Relaxed structures: Tl2ReCl6

In Tl2ReCl6, one Tl atom in 8 was replaced by Zn, Cd or Pb. All runs used one cell of 36 atoms, in which the atoms and the lattice relaxed.

Tl2ReCl6 (Fm-3m), spin-polarized, not the ground state, relaxed in r2SCAN+rVV10:
{"group": "Fm-3m", "cell": {"a": 9.746}, "sites": [["Cl", "24e", 0, 0, 0.2418], ["Re", "4a", 0, 0, 0], ["Tl", "8c", 0.25, 0.25, 0.25]]}

Zn substituting for Tl in Tl2ReCl6 (Fm-3m), 1 in 8, spin-polarized, not the ground state, relaxed in r2SCAN (doubtful):
{"group": "P-43m", "cell": {"a": 9.854}, "sites": [["Cl", "12i", 0.0097, 0.246, 0.754], ["Cl", "12i", 0.2488, 0.2488, 0.5118], ["Re", "4e", 0.2482, 0.2482, 0.7518], ["Tl", "1b", 0.5, 0.5, 0.5], ["Tl", "3c", 0, 0.5, 0.5], ["Tl", "3d", 0, 0, 0.5], ["Zn", "1a", 0, 0, 0]]}

Zn substituting for Tl in Tl2ReCl6 (Fm-3m), 1 in 8, spin-polarized, not the ground state, relaxed in PBEsol (doubtful: the cell's symmetry or starting geometry may have kept it from a lower structure):
{"group": "P-43m", "cell": {"a": 9.696}, "sites": [["Cl", "12i", 0.009, 0.2463, 0.7537], ["Cl", "12i", 0.2495, 0.2495, 0.5093], ["Re", "4e", 0.2489, 0.2489, 0.7511], ["Tl", "1b", 0.5, 0.5, 0.5], ["Tl", "3c", 0, 0.5, 0.5], ["Tl", "3d", 0, 0, 0.5], ["Zn", "1a", 0, 0, 0]]}

Zn substituting for Tl in Tl2ReCl6 (Fm-3m), 1 in 8, spin-polarized, not the ground state, relaxed in r2SCAN+rVV10 (doubtful):
{"group": "P-43m", "cell": {"a": 9.709}, "sites": [["Cl", "12i", 0.0069, 0.246, 0.754], ["Cl", "12i", 0.249, 0.249, 0.5084], ["Re", "4e", 0.2485, 0.2485, 0.7515], ["Tl", "1b", 0.5, 0.5, 0.5], ["Tl", "3c", 0, 0.5, 0.5], ["Tl", "3d", 0, 0, 0.5], ["Zn", "1a", 0, 0, 0]]}

Cd substituting for Tl in Tl2ReCl6 (Fm-3m), 1 in 8, spin-polarized, not the ground state, relaxed in r2SCAN (doubtful):
{"group": "P-43m", "cell": {"a": 9.863}, "sites": [["Cd", "1a", 0, 0, 0], ["Cl", "12i", 0.0101, 0.2462, 0.7538], ["Cl", "12i", 0.249, 0.249, 0.5116], ["Re", "4e", 0.2487, 0.2487, 0.7513], ["Tl", "1b", 0.5, 0.5, 0.5], ["Tl", "3c", 0, 0.5, 0.5], ["Tl", "3d", 0, 0, 0.5]]}

Cd substituting for Tl in Tl2ReCl6 (Fm-3m), 1 in 8, spin-polarized, not the ground state, relaxed in PBEsol (doubtful: the cell's symmetry or starting geometry may have kept it from a lower structure):
{"group": "P-43m", "cell": {"a": 9.702}, "sites": [["Cd", "1a", 0, 0, 0], ["Cl", "12i", 0.0088, 0.2453, 0.7547], ["Cl", "12i", 0.2492, 0.2492, 0.5095], ["Re", "4e", 0.2488, 0.2488, 0.7511], ["Tl", "1b", 0.5, 0.5, 0.5], ["Tl", "3c", 0, 0.5, 0.5], ["Tl", "3d", 0, 0, 0.5]]}

Cd substituting for Tl in Tl2ReCl6 (Fm-3m), 1 in 8, spin-polarized, not the ground state, relaxed in r2SCAN+rVV10 (doubtful):
{"group": "P-43m", "cell": {"a": 9.717}, "sites": [["Cd", "1a", 0, 0, 0], ["Cl", "12i", 0.0074, 0.2462, 0.7538], ["Cl", "12i", 0.2492, 0.2492, 0.5083], ["Re", "4e", 0.249, 0.249, 0.751], ["Tl", "1b", 0.5, 0.5, 0.5], ["Tl", "3c", 0, 0.5, 0.5], ["Tl", "3d", 0, 0, 0.5]]}

Pb substituting for Tl in Tl2ReCl6 (Fm-3m), 1 in 8, spin-polarized, not the ground state, relaxed in r2SCAN (doubtful: the cell's symmetry or starting geometry may have kept it from a lower structure):
{"group": "P-43m", "cell": {"a": 9.819}, "sites": [["Cl", "12i", 0.0059, 0.2412, 0.7588], ["Cl", "12i", 0.2464, 0.2464, 0.5129], ["Pb", "1a", 0, 0, 0], ["Re", "4e", 0.2467, 0.2467, 0.7533], ["Tl", "1b", 0.5, 0.5, 0.5], ["Tl", "3c", 0, 0.5, 0.5], ["Tl", "3d", 0, 0, 0.5]]}

Pb substituting for Tl in Tl2ReCl6 (Fm-3m), 1 in 8, spin-polarized, not the ground state, relaxed in PBEsol (doubtful: the cell's symmetry or starting geometry may have kept it from a lower structure):
{"group": "P-43m", "cell": {"a": 9.662}, "sites": [["Cl", "12i", 0.0046, 0.2413, 0.7587], ["Cl", "12i", 0.2467, 0.2467, 0.5107], ["Pb", "1a", 0, 0, 0], ["Re", "4e", 0.2471, 0.2471, 0.7529], ["Tl", "1b", 0.5, 0.5, 0.5], ["Tl", "3c", 0, 0.5, 0.5], ["Tl", "3d", 0, 0, 0.5]]}

Pb substituting for Tl in Tl2ReCl6 (Fm-3m), 1 in 8, spin-polarized, not the ground state, relaxed in r2SCAN+rVV10 (doubtful: the cell's symmetry or starting geometry may have kept it from a lower structure):
{"group": "P-43m", "cell": {"a": 9.682}, "sites": [["Cl", "12i", 0.0042, 0.2424, 0.7576], ["Cl", "12i", 0.2474, 0.2474, 0.5089], ["Pb", "1a", 0, 0, 0], ["Re", "4e", 0.2479, 0.2479, 0.7521], ["Tl", "1b", 0.5, 0.5, 0.5], ["Tl", "3c", 0, 0.5, 0.5], ["Tl", "3d", 0, 0, 0.5]]}
